Relaxed structures: Cu2HgIn2S5

In Cu2HgIn2S5, a fraction x of the S atoms was replaced by Se. Every composition used one cell of 10 atoms with 5 of these sites, and the atoms and the lattice relaxed.

Cu2HgIn2S5 (Cm), relaxed in BEEF-vdW (VASP):
{"group": "Cm", "cell": {"a": 21.072, "b": 4.038, "c": 5.696, "beta": 105.48}, "sites": [["Cu", "2a", 0.0004, 0, 0.0005], ["Cu", "2a", 0.1906, 0, 0.1986], ["Hg", "2a", 0.4032, 0, 0.4174], ["In", "2a", 0.0955, 0.5, 0.6087], ["In", "2a", 0.2924, 0.5, 0.81], ["S", "2a", 0.0007, 0.5, 0.7952], ["S", "2a", 0.0948, 0, 0.337], ["S", "2a", 0.1943, 0.5, 0.9838], ["S", "2a", 0.2859, 0, 0.5321], ["S", "2a", 0.4012, 0.5, 0.1214]]}

Cu2HgIn2S5 (Cm), relaxed in HSE06 (our DFT code):
{"group": "Cm", "cell": {"a": 20.759, "b": 3.988, "c": 5.61, "beta": 105.48}, "sites": [["Cu", "2a", 0.0003, 0, 0.9984], ["Cu", "2a", 0.3088, 0.5, 0.8018], ["Hg", "2a", 0.0961, 0.5, 0.5843], ["In", "2a", 0.2077, 0, 0.1913], ["In", "2a", 0.4051, 0, 0.392], ["S", "2a", 0.0002, 0.5, 0.2102], ["S", "2a", 0.1005, 0, 0.8727], ["S", "2a", 0.2117, 0.5, 0.4644], ["S", "2a", 0.3057, 0, 0.0217], ["S", "2a", 0.4049, 0.5, 0.6585]]}

Cu2HgIn2S5 (Cm), relaxed in PBEsol+D3 (SIESTA):
{"group": "Cm", "cell": {"a": 20.444, "b": 3.939, "c": 5.47, "beta": 105.19}, "sites": [["Cu", "2a", 0, 0, 0.0012], ["Cu", "2a", 0.1911, 0, 0.1945], ["Hg", "2a", 0.4016, 0, 0.4191], ["In", "2a", 0.0951, 0.5, 0.6064], ["In", "2a", 0.2936, 0.5, 0.8117], ["S", "2a", 0.0951, 0, 0.3277], ["S", "2a", 0.1944, 0.5, 0.9904], ["S", "2a", 0.286, 0, 0.523], ["S", "2a", 0.4033, 0.5, 0.1315], ["S", "2a", 0.4989, 0, 0.7991]]}

Cu2HgIn2SeS4 (Cm), relaxed in PBEsol (our DFT code):
{"group": "Cm", "cell": {"a": 20.698, "b": 3.979, "c": 5.617, "beta": 105.56}, "sites": [["Cu", "2a", 0.0063, 0, 0.0139], ["Cu", "2a", 0.303, 0.5, 0.8043], ["Hg", "2a", 0.0968, 0.5, 0.587], ["In", "2a", 0.2074, 0, 0.1927], ["In", "2a", 0.4047, 0, 0.3748], ["S", "2a", 0.0029, 0.5, 0.2026], ["S", "2a", 0.0991, 0, 0.8725], ["S", "2a", 0.2119, 0.5, 0.4695], ["S", "2a", 0.3035, 0, 0.0057], ["Se", "2a", 0.4052, 0.5, 0.6723]]}

Cu2HgIn2SeS4 (Cm), relaxed in HSE06 (our DFT code):
{"group": "Cm", "cell": {"a": 20.92, "b": 4.033, "c": 5.666, "beta": 105.54}, "sites": [["Cu", "2a", 0.1975, 0, 0.1987], ["Cu", "2a", 0.4929, 0.5, 0.9857], ["Hg", "2a", 0.4054, 0, 0.4102], ["In", "2a", 0.0951, 0.5, 0.6244], ["In", "2a", 0.2917, 0.5, 0.8053], ["S", "2a", 0.1962, 0.5, 0.9839], ["S", "2a", 0.2904, 0, 0.5411], ["S", "2a", 0.3974, 0.5, 0.1276], ["S", "2a", 0.4977, 0, 0.7902], ["Se", "2a", 0.0948, 0, 0.3376]]}

Cu2HgIn2Se3S2 (Cm), relaxed in PBEsol (our DFT code):
{"group": "Cm", "cell": {"a": 21.075, "b": 4.041, "c": 5.725, "beta": 105.42}, "sites": [["Cu", "2a", 0.0004, 0, 0.9763], ["Cu", "2a", 0.1902, 0, 0.1727], ["Hg", "2a", 0.4042, 0, 0.4345], ["In", "2a", 0.0955, 0.5, 0.6189], ["In", "2a", 0.2909, 0.5, 0.8222], ["S", "2a", 0.0009, 0.5, 0.8003], ["S", "2a", 0.1929, 0.5, 0.99], ["Se", "2a", 0.0945, 0, 0.3302], ["Se", "2a", 0.285, 0, 0.5255], ["Se", "2a", 0.4046, 0.5, 0.1341]]}

Cu2HgIn2Se3S2 (Cm), relaxed in BEEF-vdW (VASP):
{"group": "Cm", "cell": {"a": 21.662, "b": 4.156, "c": 5.883, "beta": 105.37}, "sites": [["Cu", "2a", 0.0005, 0, 0.9739], ["Cu", "2a", 0.1897, 0, 0.1722], ["Hg", "2a", 0.4046, 0, 0.4338], ["In", "2a", 0.096, 0.5, 0.6199], ["In", "2a", 0.2904, 0.5, 0.8216], ["S", "2a", 0.0024, 0.5, 0.7989], ["S", "2a", 0.193, 0.5, 0.9855], ["Se", "2a", 0.0945, 0, 0.3372], ["Se", "2a", 0.2849, 0, 0.5314], ["Se", "2a", 0.4031, 0.5, 0.1304]]}

Cu2HgIn2Se3S2 (Cm), relaxed in HSE06 (our DFT code):
{"group": "Cm", "cell": {"a": 21.293, "b": 4.1, "c": 5.779, "beta": 105.45}, "sites": [["Cu", "2a", 0.1907, 0, 0.1755], ["Cu", "2a", 0.4999, 0.5, 0.9776], ["Hg", "2a", 0.4056, 0, 0.4316], ["In", "2a", 0.0952, 0.5, 0.6182], ["In", "2a", 0.2901, 0.5, 0.8192], ["S", "2a", 0.0014, 0.5, 0.793], ["S", "2a", 0.1929, 0.5, 0.9794], ["Se", "2a", 0.0948, 0, 0.3408], ["Se", "2a", 0.2873, 0, 0.5349], ["Se", "2a", 0.4013, 0.5, 0.1346]]}

Cu2HgIn2Se3S2 (Cm), relaxed in PBEsol+D3 (SIESTA):
{"group": "Cm", "cell": {"a": 20.995, "b": 4.052, "c": 5.607, "beta": 105.06}, "sites": [["Cu", "2a", 0.1901, 0, 0.1685], ["Cu", "2a", 0.4995, 0.5, 0.9714], ["Hg", "2a", 0.404, 0, 0.4388], ["In", "2a", 0.0959, 0.5, 0.6173], ["In", "2a", 0.2914, 0.5, 0.8237], ["S", "2a", 0.0011, 0.5, 0.803], ["S", "2a", 0.1932, 0.5, 0.9922], ["Se", "2a", 0.0941, 0, 0.3271], ["Se", "2a", 0.2851, 0, 0.5228], ["Se", "2a", 0.4047, 0.5, 0.14]]}

Cu2HgIn2Se4S (Cm), relaxed in PBEsol (our DFT code):
{"group": "Cm", "cell": {"a": 21.344, "b": 4.09, "c": 5.759, "beta": 105.54}, "sites": [["Cu", "2a", 0.0069, 0, 0.0135], ["Cu", "2a", 0.1847, 0, 0.1973], ["Hg", "2a", 0.3999, 0, 0.4195], ["In", "2a", 0.0949, 0.5, 0.5918], ["In", "2a", 0.2943, 0.5, 0.8166], ["S", "2a", 0.0951, 0, 0.332], ["Se", "2a", 0.0005, 0.5, 0.7951], ["Se", "2a", 0.1926, 0.5, 0.986], ["Se", "2a", 0.2841, 0, 0.5214], ["Se", "2a", 0.4061, 0.5, 0.1316]]}

Cu2HgIn2Se4S (Cm), relaxed in HSE06 (our DFT code):
{"group": "Cm", "cell": {"a": 21.562, "b": 4.13, "c": 5.826, "beta": 105.59}, "sites": [["Cu", "2a", 0.0068, 0, 0.0135], ["Cu", "2a", 0.1851, 0, 0.1982], ["Hg", "2a", 0.4015, 0, 0.4184], ["In", "2a", 0.0946, 0.5, 0.5929], ["In", "2a", 0.2933, 0.5, 0.8141], ["S", "2a", 0.0953, 0, 0.3432], ["Se", "2a", 0.0009, 0.5, 0.7882], ["Se", "2a", 0.1925, 0.5, 0.976], ["Se", "2a", 0.2865, 0, 0.5298], ["Se", "2a", 0.4026, 0.5, 0.1304]]}

Cu2HgIn2Se5 (Cm), relaxed in PBEsol (our DFT code):
{"group": "Cm", "cell": {"a": 21.509, "b": 4.137, "c": 5.827, "beta": 105.6}, "sites": [["Cu", "2a", 0.309, 0.5, 0.8034], ["Cu", "2a", 0.5, 0.5, 0.0015], ["Hg", "2a", 0.0989, 0.5, 0.584], ["In", "2a", 0.2064, 0, 0.1872], ["In", "2a", 0.4049, 0, 0.3925], ["Se", "2a", 0.0013, 0.5, 0.2042], ["Se", "2a", 0.0962, 0, 0.8678], ["Se", "2a", 0.2136, 0.5, 0.4738], ["Se", "2a", 0.3055, 0, 0.0091], ["Se", "2a", 0.4051, 0.5, 0.6717]]}

Cu2HgIn2Se5 (Cm), relaxed in HSE06 (our DFT code):
{"group": "Cm", "cell": {"a": 21.719, "b": 4.18, "c": 5.888, "beta": 105.64}, "sites": [["Cu", "2a", 0.1916, 0, 0.1985], ["Cu", "2a", 0.4995, 0.5, 0.9983], ["Hg", "2a", 0.4028, 0, 0.4147], ["In", "2a", 0.0948, 0.5, 0.6071], ["In", "2a", 0.2927, 0.5, 0.811], ["Se", "2a", 0.095, 0, 0.3382], ["Se", "2a", 0.1942, 0.5, 0.9809], ["Se", "2a", 0.2887, 0, 0.5352], ["Se", "2a", 0.4005, 0.5, 0.1315], ["Se", "2a", 0.4992, 0, 0.7892]]}

Cu2HgIn2Se5 (Cm), relaxed in PBEsol+D3 (SIESTA):
{"group": "Cm", "cell": {"a": 21.406, "b": 4.163, "c": 5.692, "beta": 105.17}, "sites": [["Cu", "2a", 0.0004, 0, 0.9969], ["Cu", "2a", 0.1909, 0, 0.1903], ["Hg", "2a", 0.4, 0, 0.4161], ["In", "2a", 0.0945, 0.5, 0.6064], ["In", "2a", 0.295, 0.5, 0.814], ["Se", "2a", 0.0951, 0, 0.3281], ["Se", "2a", 0.1947, 0.5, 0.9914], ["Se", "2a", 0.2864, 0, 0.5242], ["Se", "2a", 0.4046, 0.5, 0.1395], ["Se", "2a", 0.4975, 0, 0.7977]]}
